Relaxed structures from a DFT study of the bcc Mo(110) / 4 atomic planes of hcp Ru(0001) / bcc Mo(110) junction

They can include metastable forms and reference structures, such as a clean host or a free molecule. Learned potentials proposed many of the starting structures, and made any amorphous part.

The stack (Mo140Ru60), relaxed in r2SCAN under constraints:
200
Lattice="8.1615 0 0 1.4613 11.9069 0 0 0 42" pbc="T T F"
Mo 1.51 0.425 6.5
Mo 4.529 1.276 6.5
Mo 7.548 2.126 6.5
Mo 2.406 2.977 6.5
Mo 5.425 3.827 6.5
Mo 8.444 4.678 6.5
Mo 3.302 5.528 6.5
Mo 6.321 6.379 6.5
Mo 1.179 7.229 6.5
Mo 4.198 8.08 6.5
Mo 7.217 8.93 6.5
Mo 2.075 9.781 6.5
Mo 5.094 10.631 6.5
Mo 8.113 11.482 6.5
Mo 0 0 8.739
Mo 3.019 0.85 8.739
Mo 6.038 1.701 8.739
Mo 0.896 2.551 8.739
Mo 3.915 3.402 8.739
Mo 6.935 4.252 8.739
Mo 1.792 5.103 8.739
Mo 4.811 5.953 8.739
Mo 7.831 6.804 8.739
Mo 2.688 7.654 8.739
Mo 5.708 8.505 8.739
Mo 8.727 9.355 8.739
Mo 3.584 10.206 8.739
Mo 6.604 11.056 8.739
Mo 1.508 0.418 10.984
Mo 4.525 1.279 10.988
Mo 7.543 2.123 10.982
Mo 2.398 2.972 10.972
Mo 5.42 3.827 10.978
Mo 8.442 4.676 10.976
Mo 3.301 5.528 10.967
Mo 6.32 6.382 10.973
Mo 1.181 7.228 10.977
Mo 4.204 8.085 10.974
Mo 7.221 8.934 10.981
Mo 2.079 9.777 10.986
Mo 5.098 10.636 10.982
Mo 8.115 11.481 10.987
Mo 3.004 0.85 13.231
Mo 6.019 1.701 13.221
Mo 0.866 2.54 13.213
Mo 3.883 3.422 13.209
Mo 6.911 4.26 13.195
Mo 1.782 5.088 13.203
Mo 4.808 5.972 13.207
Mo 7.839 6.806 13.196
Mo 2.713 7.635 13.205
Mo 5.734 8.514 13.219
Mo 8.75 9.354 13.217
Mo 3.614 10.2 13.231
Mo 6.623 11.063 13.228
Mo 9.613 11.898 13.226
Mo 4.489 1.363 15.447
Mo 7.475 2.172 15.445
Mo 5.333 3.865 15.436
Mo 8.413 4.704 15.424
Mo 1.218 7.204 15.428
Mo 2.136 9.694 15.433
Mo 1.399 0.353 15.462
Mo 2.269 2.944 15.45
Mo 3.278 5.54 15.465
Mo 6.304 6.354 15.452
Mo 4.314 8.108 15.468
Mo 7.288 8.865 15.477
Mo 5.256 10.7 15.461
Mo 8.145 11.447 15.536
Ru 7.324 0.816 17.742
Ru 0.534 3.118 17.669
Ru 6.048 3.09 17.749
Ru 3.361 3.152 17.679
Ru 1.867 5.481 17.666
Ru 4.681 5.55 17.652
Ru 7.382 5.525 17.731
Ru 3.149 7.883 17.688
Ru 5.969 7.937 17.684
Ru 7.268 10.283 17.731
Ru 4.597 0.702 17.812
Ru 1.92 0.846 17.781
Ru 8.667 7.969 17.76
Ru 4.506 10.239 17.755
Ru 1.842 10.382 17.777
Ru 1.918 3.956 19.817
Ru 4.649 4.004 19.824
Ru 7.353 3.963 19.835
Ru 3.266 6.323 19.808
Ru 8.705 6.356 19.833
Ru 4.586 8.686 19.849
Ru 0.499 1.578 19.865
Ru 3.24 1.613 19.86
Ru 5.934 1.554 19.868
Ru 5.985 6.367 19.854
Ru 1.877 8.745 19.853
Ru 7.307 8.73 19.899
Ru 5.94 11.047 19.88
Ru 3.242 11.108 19.876
Ru 8.672 11.093 19.91
Ru 4.522 0.747 21.942
Ru 1.826 0.805 21.93
Ru 7.26 0.782 21.936
Ru 0.556 3.176 21.887
Ru 3.29 3.22 21.915
Ru 5.985 3.162 21.919
Ru 1.926 5.54 21.893
Ru 7.357 5.527 21.942
Ru 4.65 5.586 21.939
Ru 3.252 7.902 21.936
Ru 5.971 7.947 21.986
Ru 8.691 7.916 21.965
Ru 1.879 10.308 21.963
Ru 4.583 10.265 21.968
Ru 7.312 10.313 21.982
Ru 5.832 1.534 24.022
Ru 3.149 1.656 23.991
Ru 7.383 3.881 24.017
Ru 4.719 4.039 24.032
Ru 8.736 6.299 24.033
Ru 0.436 1.542 24.057
Ru 1.964 3.985 24.06
Ru 3.269 6.329 24.107
Ru 6.088 6.385 24.109
Ru 1.86 8.743 24.063
Ru 4.558 8.716 24.138
Ru 7.371 8.789 24.134
Ru 5.867 11.116 24.117
Ru 3.187 11.179 24.052
Ru 8.699 11.156 24.134
Mo 3.336 0.955 26.349
Mo 6.433 1.952 26.337
Mo 1.143 2.772 26.258
Mo 4.026 3.519 26.332
Mo 1.978 5.363 26.316
Mo 4.942 6.109 26.329
Mo 2.955 7.876 26.34
Mo 5.975 8.678 26.331
Mo 6.992 11.266 26.343
Mo 0.337 0.144 26.356
Mo 7.133 4.53 26.365
Mo 8.04 7.022 26.369
Mo 9.01 9.522 26.374
Mo 3.934 10.365 26.356
Mo 1.793 0.615 28.576
Mo 4.809 1.463 28.564
Mo 7.822 2.324 28.571
Mo 2.651 3.16 28.566
Mo 5.658 4.02 28.564
Mo 8.683 4.869 28.576
Mo 3.532 5.708 28.576
Mo 6.553 6.588 28.592
Mo 1.426 7.419 28.599
Mo 4.457 8.251 28.588
Mo 7.484 9.133 28.594
Mo 2.356 9.964 28.601
Mo 5.385 10.798 28.588
Mo 8.404 11.681 28.585
Mo 0.265 0.192 30.815
Mo 3.284 1.037 30.808
Mo 6.301 1.897 30.814
Mo 1.155 2.741 30.809
Mo 4.172 3.586 30.813
Mo 7.191 4.445 30.81
Mo 2.048 5.289 30.815
Mo 5.065 6.136 30.822
Mo 8.089 6.993 30.819
Mo 2.949 7.84 30.823
Mo 5.968 8.693 30.83
Mo 8.989 9.546 30.821
Mo 3.849 10.395 30.819
Mo 6.871 11.25 30.825
Mo 1.77 0.614 33.057
Mo 4.789 1.465 33.057
Mo 7.808 2.315 33.057
Mo 2.666 3.166 33.057
Mo 5.685 4.016 33.057
Mo 8.704 4.867 33.057
Mo 3.562 5.717 33.057
Mo 6.581 6.567 33.057
Mo 1.439 7.418 33.057
Mo 4.458 8.268 33.057
Mo 7.477 9.119 33.057
Mo 2.335 9.969 33.057
Mo 5.354 10.82 33.057
Mo 8.373 11.67 33.057
Mo 0.26 0.189 35.297
Mo 3.279 1.039 35.297
Mo 6.299 1.89 35.297
Mo 1.156 2.74 35.297
Mo 4.175 3.591 35.297
Mo 7.195 4.441 35.297
Mo 2.052 5.292 35.297
Mo 5.072 6.142 35.297
Mo 8.091 6.993 35.297
Mo 2.948 7.843 35.297
Mo 5.968 8.694 35.297
Mo 8.987 9.544 35.297
Mo 3.845 10.395 35.297
Mo 6.864 11.245 35.297

The stack (Mo140Ru60), relaxed in r2SCAN under constraints:
200
Lattice="8.1615 0 0 1.4613 11.9069 0 0 0 42" pbc="T T F"
Mo 1.281 0.528 6.5
Mo 4.3 1.379 6.5
Mo 7.319 2.229 6.5
Mo 2.177 3.08 6.5
Mo 5.196 3.93 6.5
Mo 8.215 4.781 6.5
Mo 3.073 5.631 6.5
Mo 6.092 6.482 6.5
Mo 0.95 7.332 6.5
Mo 3.969 8.183 6.5
Mo 6.988 9.033 6.5
Mo 1.846 9.884 6.5
Mo 4.865 10.734 6.5
Mo 7.884 11.585 6.5
Mo 7.933 0.103 8.739
Mo 2.79 0.954 8.739
Mo 5.809 1.804 8.739
Mo 0.667 2.655 8.739
Mo 3.686 3.505 8.739
Mo 6.706 4.356 8.739
Mo 1.563 5.206 8.739
Mo 4.582 6.056 8.739
Mo 7.602 6.907 8.739
Mo 2.459 7.757 8.739
Mo 5.479 8.608 8.739
Mo 8.498 9.458 8.739
Mo 3.355 10.309 8.739
Mo 6.375 11.159 8.739
Mo 1.279 0.529 10.979
Mo 4.301 1.376 10.974
Mo 7.32 2.228 10.967
Mo 2.179 3.082 10.977
Mo 5.201 3.931 10.977
Mo 8.223 4.787 10.973
Mo 3.078 5.635 10.984
Mo 6.096 6.48 10.988
Mo 0.953 7.34 10.984
Mo 3.968 8.184 10.99
Mo 6.985 9.029 10.984
Mo 1.842 9.887 10.988
Mo 4.861 10.731 10.982
Mo 7.879 11.579 10.976
Mo 7.906 0.122 13.21
Mo 2.78 0.951 13.199
Mo 5.812 1.786 13.209
Mo 0.676 2.669 13.205
Mo 3.71 3.495 13.196
Mo 6.738 4.334 13.207
Mo 1.593 5.219 13.215
Mo 4.604 6.053 13.222
Mo 7.62 6.907 13.234
Mo 2.469 7.765 13.232
Mo 5.46 8.6 13.229
Mo 8.471 9.464 13.237
Mo 3.333 10.31 13.225
Mo 6.346 11.15 13.222
Mo 1.248 0.565 15.436
Mo 2.205 3.06 15.427
Mo 5.29 3.895 15.436
Mo 3.144 5.579 15.445
Mo 6.155 6.397 15.444
Mo 1.798 9.978 15.442
Mo 4.306 1.399 15.457
Mo 7.336 2.219 15.464
Mo 8.347 4.811 15.454
Mo 1.072 7.409 15.473
Mo 3.943 8.195 15.543
Mo 6.827 8.971 15.463
Mo 4.784 10.787 15.483
Mo 7.761 11.557 15.471
Ru 0.535 2.243 17.674
Ru 3.18 2.183 17.722
Ru 5.899 2.176 17.655
Ru 1.864 4.612 17.687
Ru 4.509 4.634 17.73
Ru 7.213 4.571 17.68
Ru 6.069 11.696 17.699
Ru 8.88 11.74 17.7
Ru 3.223 6.908 17.755
Ru 8.638 6.888 17.784
Ru 5.938 7.028 17.795
Ru 2.011 9.244 17.787
Ru 4.765 9.354 17.752
Ru 7.513 9.392 17.77
Ru 3.357 11.645 17.76
Ru 1.852 1.362 19.837
Ru 4.589 1.369 19.841
Ru 7.3 1.39 19.822
Ru 5.921 3.737 19.821
Ru 0.477 3.755 19.815
Ru 3.209 3.752 19.833
Ru 1.888 6.138 19.866
Ru 7.324 6.128 19.863
Ru 4.624 6.156 19.867
Ru 3.343 8.535 19.906
Ru 8.784 8.534 19.892
Ru 6.08 8.564 19.895
Ru 1.986 10.889 19.868
Ru 4.716 10.908 19.892
Ru 7.441 10.931 19.874
Ru 0.471 2.149 21.926
Ru 3.197 2.172 21.909
Ru 5.925 2.19 21.933
Ru 1.834 4.517 21.907
Ru 4.572 4.546 21.896
Ru 7.291 4.546 21.909
Ru 3.29 6.925 21.935
Ru 6.026 6.943 21.938
Ru 8.751 6.953 21.94
Ru 1.991 9.343 21.98
Ru 4.705 9.328 21.969
Ru 7.435 9.326 21.987
Ru 3.323 11.712 21.959
Ru 6.06 11.718 21.965
Ru 8.772 11.69 21.979
Ru 4.553 1.436 24.04
Ru 3.151 3.73 24.048
Ru 8.565 3.688 24.028
Ru 5.905 3.837 24.012
Ru 1.978 6.054 24.008
Ru 4.687 6.171 24.047
Ru 7.44 6.186 24.018
Ru 7.193 1.341 24.102
Ru 1.843 1.385 24.101
Ru 3.402 8.446 24.073
Ru 6.049 8.468 24.118
Ru 8.861 8.511 24.12
Ru 7.375 10.838 24.129
Ru 2.012 10.906 24.144
Ru 4.729 10.898 24.078
Mo 8.307 1.544 26.331
Mo 3.119 2.31 26.316
Mo 1.07 4.13 26.337
Mo 3.956 4.904 26.261
Mo 6.829 5.693 26.33
Mo 7.722 8.292 26.347
Mo 8.735 10.881 26.337
Mo 3.6 11.698 26.344
Mo 5.198 0.626 26.365
Mo 6.106 3.122 26.361
Mo 1.749 6.701 26.357
Mo 4.76 7.518 26.358
Mo 2.616 9.202 26.364
Mo 5.702 10.038 26.375
Mo 3.663 0.241 28.601
Mo 6.699 1.071 28.592
Mo 1.559 1.95 28.578
Mo 4.57 2.788 28.576
Mo 7.594 3.636 28.565
Mo 2.442 4.499 28.571
Mo 5.434 5.334 28.57
Mo 8.445 6.193 28.568
Mo 3.299 7.046 28.58
Mo 6.312 7.881 28.587
Mo 1.167 8.765 28.594
Mo 4.195 9.603 28.605
Mo 7.229 10.43 28.596
Mo 2.093 11.313 28.592
Mo 5.164 0.663 30.821
Mo 8.187 1.52 30.824
Mo 3.043 2.367 30.818
Mo 6.062 3.211 30.812
Mo 0.919 4.069 30.816
Mo 3.936 4.915 30.81
Mo 6.952 5.759 30.817
Mo 1.808 6.618 30.812
Mo 4.826 7.464 30.817
Mo 7.843 8.312 30.828
Mo 2.704 9.168 30.823
Mo 5.726 10.016 30.824
Mo 8.746 10.87 30.834
Mo 3.604 11.723 30.826
Mo 3.653 0.237 33.06
Mo 6.672 1.087 33.06
Mo 1.53 1.938 33.06
Mo 4.549 2.788 33.06
Mo 7.568 3.639 33.06
Mo 2.426 4.489 33.06
Mo 5.445 5.34 33.06
Mo 8.464 6.19 33.06
Mo 3.322 7.041 33.06
Mo 6.341 7.891 33.06
Mo 1.199 8.742 33.06
Mo 4.218 9.592 33.06
Mo 7.237 10.443 33.06
Mo 2.095 11.293 33.06
Mo 5.163 0.662 35.3
Mo 8.182 1.513 35.3
Mo 3.04 2.363 35.3
Mo 6.059 3.213 35.3
Mo 0.916 4.064 35.3
Mo 3.936 4.914 35.3
Mo 6.955 5.765 35.3
Mo 1.813 6.615 35.3
Mo 4.832 7.466 35.3
Mo 7.851 8.316 35.3
Mo 2.709 9.167 35.3
Mo 5.728 10.017 35.3
Mo 8.747 10.868 35.3
Mo 3.605 11.718 35.3

The stack (Mo139Ru60), relaxed in r2SCAN under constraints:
199
Lattice="8.1615 0 0 1.4613 11.9069 0 0 0 42" pbc="T T F"
Mo 1.51 0.425 6.5
Mo 4.529 1.276 6.5
Mo 7.548 2.126 6.5
Mo 2.406 2.977 6.5
Mo 5.425 3.827 6.5
Mo 8.444 4.678 6.5
Mo 3.302 5.528 6.5
Mo 6.321 6.379 6.5
Mo 1.179 7.229 6.5
Mo 4.198 8.08 6.5
Mo 7.217 8.93 6.5
Mo 2.075 9.781 6.5
Mo 5.094 10.631 6.5
Mo 8.113 11.482 6.5
Mo 0 0 8.739
Mo 3.019 0.85 8.739
Mo 6.038 1.701 8.739
Mo 0.896 2.551 8.739
Mo 3.915 3.402 8.739
Mo 6.935 4.252 8.739
Mo 1.792 5.103 8.739
Mo 4.811 5.953 8.739
Mo 7.831 6.804 8.739
Mo 2.688 7.654 8.739
Mo 5.708 8.505 8.739
Mo 8.727 9.355 8.739
Mo 3.584 10.206 8.739
Mo 6.604 11.056 8.739
Mo 1.505 0.42 10.978
Mo 4.524 1.276 10.969
Mo 7.549 2.126 10.976
Mo 2.41 2.979 10.969
Mo 5.431 3.833 10.977
Mo 8.455 4.679 10.981
Mo 3.313 5.532 10.975
Mo 6.335 6.383 10.978
Mo 1.188 7.228 10.999
Mo 4.198 8.08 10.981
Mo 7.207 8.93 11.001
Mo 2.062 9.776 10.977
Mo 5.081 10.629 10.979
Mo 8.102 11.48 10.983
Mo 2.995 0.861 13.199
Mo 6.03 1.708 13.198
Mo 0.905 2.551 13.201
Mo 3.935 3.404 13.202
Mo 6.967 4.262 13.201
Mo 1.835 5.096 13.209
Mo 4.852 5.977 13.215
Mo 7.849 6.806 13.223
Mo 2.711 7.651 13.243
Mo 8.707 9.349 13.224
Mo 3.55 10.178 13.219
Mo 6.561 11.064 13.209
Mo 9.591 11.898 13.2
Mo 5.69 8.504 13.251
Mo 1.433 0.422 15.412
Mo 4.459 1.266 15.439
Mo 7.518 2.114 15.432
Mo 2.482 3.02 15.442
Mo 5.494 3.837 15.439
Mo 8.482 4.618 15.44
Mo 3.516 5.584 15.412
Mo 1.24 7.134 15.448
Mo 1.964 9.715 15.44
Mo 4.914 10.623 15.414
Mo 8.056 11.521 15.435
Mo 6.449 6.424 15.469
Mo 7.173 9 15.457
Ru 2.835 0.857 17.599
Ru 4.134 3.234 17.633
Ru 5.435 5.618 17.647
Ru 4.19 8.029 17.63
Ru 8.26 0.815 17.672
Ru 5.605 0.904 17.685
Ru 1.374 3.237 17.691
Ru 6.881 3.323 17.694
Ru 2.686 5.654 17.71
Ru 8.189 5.693 17.725
Ru 6.89 7.984 17.736
Ru 1.453 8.095 17.737
Ru 2.944 10.423 17.65
Ru 5.721 10.373 17.718
Ru 8.379 10.379 17.712
Ru 1.457 1.673 19.783
Ru 4.172 1.7 19.794
Ru 6.892 1.717 19.823
Ru 2.782 4.051 19.791
Ru 5.484 4.069 19.828
Ru 8.221 4.1 19.832
Ru 4.116 6.45 19.766
Ru 1.411 6.465 19.841
Ru 2.859 8.846 19.776
Ru 5.522 8.803 19.778
Ru 8.252 8.822 19.844
Ru 1.552 11.204 19.808
Ru 6.998 11.242 19.816
Ru 4.29 11.251 19.786
Ru 6.833 6.419 19.854
Ru 2.83 0.932 21.893
Ru 5.532 0.887 21.908
Ru 8.269 0.889 21.867
Ru 1.437 3.254 21.895
Ru 4.149 3.293 21.931
Ru 6.864 3.275 21.923
Ru 2.768 5.629 21.903
Ru 5.466 5.661 21.918
Ru 8.211 5.663 21.916
Ru 4.14 8.004 21.887
Ru 6.862 8.027 21.883
Ru 1.454 8.063 21.883
Ru 5.619 10.414 21.87
Ru 8.347 10.428 21.863
Ru 2.923 10.458 21.864
Ru 6.911 1.652 23.998
Ru 8.197 4.099 24.016
Ru 1.354 6.531 24.008
Ru 5.457 8.786 23.966
Ru 8.217 8.794 24.003
Ru 2.772 8.913 23.954
Ru 7.01 11.137 23.972
Ru 1.604 11.243 24.018
Ru 4.353 11.297 23.991
Ru 1.447 1.68 24.063
Ru 4.261 1.742 24.066
Ru 2.733 4.071 24.083
Ru 5.541 4.143 24.085
Ru 4.035 6.47 24.062
Ru 6.869 6.505 24.076
Mo 8.93 10.021 26.209
Mo 0.147 0.705 26.275
Mo 3.112 1.454 26.286
Mo 6.207 2.368 26.323
Mo 1.122 3.219 26.292
Mo 4.143 4.024 26.283
Mo 7.177 4.868 26.325
Mo 2.101 5.708 26.306
Mo 5.159 6.61 26.29
Mo 8.126 7.396 26.307
Mo 2.964 8.206 26.303
Mo 6.058 9.207 26.285
Mo 3.654 10.773 26.287
Mo 6.763 11.781 26.322
Mo 6.849 0.214 28.53
Mo 1.699 1.054 28.531
Mo 4.719 1.933 28.546
Mo 2.624 3.597 28.54
Mo 5.651 4.479 28.547
Mo 3.552 6.143 28.54
Mo 6.57 7.026 28.536
Mo 1.421 7.866 28.528
Mo 4.437 8.714 28.516
Mo 7.449 9.575 28.523
Mo 2.279 10.411 28.52
Mo 5.286 11.272 28.518
Mo 7.755 2.765 28.554
Mo 8.685 5.309 28.553
Mo 0.215 0.633 30.768
Mo 3.232 1.482 30.775
Mo 6.256 2.338 30.772
Mo 1.116 3.185 30.776
Mo 4.134 4.039 30.784
Mo 7.155 4.891 30.775
Mo 2.016 5.74 30.772
Mo 5.038 6.595 30.777
Mo 8.054 7.443 30.767
Mo 2.912 8.288 30.761
Mo 5.929 9.148 30.766
Mo 8.945 9.992 30.762
Mo 3.8 10.837 30.767
Mo 6.819 11.696 30.764
Mo 6.871 0.211 33.011
Mo 1.729 1.062 33.011
Mo 4.748 1.912 33.011
Mo 7.767 2.763 33.011
Mo 2.625 3.613 33.011
Mo 5.644 4.464 33.011
Mo 8.663 5.314 33.011
Mo 3.521 6.165 33.011
Mo 6.54 7.015 33.011
Mo 1.398 7.866 33.011
Mo 4.417 8.716 33.011
Mo 7.436 9.567 33.011
Mo 2.294 10.417 33.011
Mo 5.313 11.268 33.011
Mo 0.219 0.637 35.25
Mo 3.238 1.487 35.25
Mo 6.257 2.338 35.25
Mo 1.115 3.188 35.25
Mo 4.134 4.039 35.25
Mo 7.153 4.889 35.25
Mo 2.011 5.74 35.25
Mo 5.03 6.59 35.25
Mo 8.05 7.441 35.25
Mo 2.907 8.291 35.25
Mo 5.926 9.141 35.25
Mo 8.946 9.992 35.25
Mo 3.803 10.842 35.25
Mo 6.823 11.693 35.25

One of the parted halves (Mo70Ru60), relaxed in r2SCAN with the first 28 atoms held:
130
Lattice="8.1615 0 0 1.4613 11.9069 0 0 0 42" pbc="T T F"
Mo 1.51 0.425 6.5
Mo 4.529 1.276 6.5
Mo 7.548 2.126 6.5
Mo 2.406 2.977 6.5
Mo 5.425 3.827 6.5
Mo 8.444 4.678 6.5
Mo 3.302 5.528 6.5
Mo 6.321 6.379 6.5
Mo 1.179 7.229 6.5
Mo 4.198 8.08 6.5
Mo 7.217 8.93 6.5
Mo 2.075 9.781 6.5
Mo 5.094 10.631 6.5
Mo 8.113 11.482 6.5
Mo 0 0 8.739
Mo 3.019 0.85 8.739
Mo 6.038 1.701 8.739
Mo 0.896 2.551 8.739
Mo 3.915 3.402 8.739
Mo 6.935 4.252 8.739
Mo 1.792 5.103 8.739
Mo 4.811 5.953 8.739
Mo 7.831 6.804 8.739
Mo 2.688 7.654 8.739
Mo 5.708 8.505 8.739
Mo 8.727 9.355 8.739
Mo 3.584 10.206 8.739
Mo 6.604 11.056 8.739
Mo 1.507 0.419 10.982
Mo 4.525 1.277 10.987
Mo 7.545 2.123 10.984
Mo 2.4 2.972 10.971
Mo 5.422 3.827 10.976
Mo 8.444 4.676 10.976
Mo 3.304 5.53 10.966
Mo 6.322 6.382 10.974
Mo 1.182 7.229 10.979
Mo 4.205 8.086 10.975
Mo 7.223 8.934 10.982
Mo 2.079 9.777 10.988
Mo 5.097 10.636 10.984
Mo 8.114 11.481 10.989
Mo 2.998 0.853 13.231
Mo 6.016 1.704 13.22
Mo 0.868 2.539 13.211
Mo 3.888 3.424 13.204
Mo 6.917 4.261 13.195
Mo 1.79 5.086 13.2
Mo 4.817 5.97 13.208
Mo 7.849 6.806 13.198
Mo 2.724 7.635 13.206
Mo 5.744 8.514 13.218
Mo 8.752 9.355 13.225
Mo 3.611 10.203 13.235
Mo 6.621 11.064 13.229
Mo 9.612 11.899 13.229
Mo 4.45 1.356 15.443
Mo 7.48 2.189 15.446
Mo 5.336 3.852 15.442
Mo 8.433 4.697 15.429
Mo 1.231 7.18 15.432
Mo 2.123 9.675 15.443
Mo 1.37 0.354 15.467
Mo 2.286 2.958 15.455
Mo 3.311 5.541 15.464
Mo 6.333 6.35 15.458
Mo 4.347 8.119 15.462
Mo 7.312 8.876 15.484
Mo 5.249 10.699 15.461
Mo 8.122 11.492 15.542
Ru 4.781 5.559 17.644
Ru 7.477 0.826 17.743
Ru 0.661 3.123 17.674
Ru 6.176 3.116 17.736
Ru 3.474 3.169 17.66
Ru 1.974 5.494 17.67
Ru 7.494 5.561 17.72
Ru 3.271 7.902 17.69
Ru 6.079 7.947 17.678
Ru 8.791 8.006 17.744
Ru 7.409 10.3 17.746
Ru 4.79 0.723 17.789
Ru 2.075 0.842 17.751
Ru 4.66 10.246 17.774
Ru 2.007 10.419 17.776
Ru 2.031 3.968 19.825
Ru 4.748 4.001 19.833
Ru 7.462 3.987 19.844
Ru 3.373 6.338 19.807
Ru 6.088 6.369 19.842
Ru 8.819 6.378 19.832
Ru 0.655 1.595 19.87
Ru 3.384 1.621 19.859
Ru 6.086 1.59 19.873
Ru 4.719 8.708 19.854
Ru 7.439 8.734 19.884
Ru 2.008 8.766 19.855
Ru 3.398 11.135 19.884
Ru 6.098 11.091 19.879
Ru 8.831 11.113 19.903
Ru 0.652 3.183 21.945
Ru 2.019 5.555 21.937
Ru 4.736 5.567 21.948
Ru 1.99 0.813 21.973
Ru 4.701 0.795 21.979
Ru 7.429 0.803 21.97
Ru 3.373 3.192 21.953
Ru 6.087 3.183 21.959
Ru 7.457 5.565 21.953
Ru 3.378 7.929 21.955
Ru 6.098 7.938 21.967
Ru 8.823 7.945 21.965
Ru 2.04 10.326 21.983
Ru 4.755 10.308 21.982
Ru 7.478 10.32 21.981
Ru 0.626 1.605 24.001
Ru 3.345 1.613 23.994
Ru 6.062 1.602 23.997
Ru 2.007 3.983 23.985
Ru 4.729 3.988 23.984
Ru 7.444 3.982 23.984
Ru 3.373 6.349 23.984
Ru 6.101 6.352 23.987
Ru 8.818 6.359 23.98
Ru 2.025 8.737 23.994
Ru 4.736 8.732 24.001
Ru 7.47 8.736 24.002
Ru 3.405 11.127 24
Ru 6.123 11.117 24.004
Ru 8.852 11.124 24.011

One of the parted halves (Mo70), relaxed in r2SCAN with the first 28 atoms held:
70
Lattice="8.1615 0 0 1.4613 11.9069 0 0 0 42" pbc="T T F"
Mo 1.77 0.614 33.057
Mo 4.789 1.465 33.057
Mo 7.808 2.315 33.057
Mo 2.666 3.166 33.057
Mo 5.685 4.016 33.057
Mo 8.704 4.867 33.057
Mo 3.562 5.717 33.057
Mo 6.581 6.567 33.057
Mo 1.439 7.418 33.057
Mo 4.458 8.268 33.057
Mo 7.477 9.119 33.057
Mo 2.335 9.969 33.057
Mo 5.354 10.82 33.057
Mo 8.373 11.67 33.057
Mo 0.26 0.189 35.297
Mo 3.279 1.039 35.297
Mo 6.299 1.89 35.297
Mo 1.156 2.74 35.297
Mo 4.175 3.591 35.297
Mo 7.195 4.441 35.297
Mo 2.052 5.292 35.297
Mo 5.072 6.142 35.297
Mo 8.091 6.993 35.297
Mo 2.948 7.843 35.297
Mo 5.968 8.694 35.297
Mo 8.987 9.544 35.297
Mo 3.845 10.395 35.297
Mo 6.864 11.245 35.297
Mo 0.259 0.189 26.434
Mo 3.279 1.039 26.435
Mo 6.298 1.89 26.434
Mo 1.156 2.74 26.434
Mo 4.175 3.591 26.434
Mo 7.195 4.441 26.434
Mo 2.051 5.292 26.434
Mo 5.071 6.142 26.434
Mo 8.09 6.993 26.435
Mo 2.948 7.843 26.435
Mo 5.966 8.694 26.434
Mo 8.986 9.544 26.434
Mo 3.843 10.394 26.434
Mo 6.863 11.244 26.434
Mo 1.77 0.614 28.567
Mo 4.789 1.465 28.566
Mo 7.808 2.315 28.567
Mo 2.666 3.166 28.566
Mo 5.685 4.016 28.567
Mo 8.704 4.866 28.567
Mo 3.562 5.717 28.567
Mo 6.581 6.567 28.566
Mo 1.439 7.418 28.567
Mo 4.458 8.268 28.566
Mo 7.477 9.119 28.567
Mo 2.335 9.97 28.566
Mo 5.354 10.82 28.567
Mo 8.373 11.671 28.566
Mo 0.26 0.189 30.818
Mo 3.279 1.039 30.817
Mo 6.298 1.889 30.818
Mo 1.156 2.74 30.818
Mo 4.175 3.591 30.817
Mo 7.194 4.441 30.818
Mo 2.052 5.291 30.818
Mo 5.071 6.142 30.818
Mo 8.09 6.993 30.818
Mo 2.948 7.843 30.818
Mo 5.967 8.694 30.818
Mo 8.986 9.544 30.818
Mo 3.844 10.394 30.818
Mo 6.863 11.245 30.818
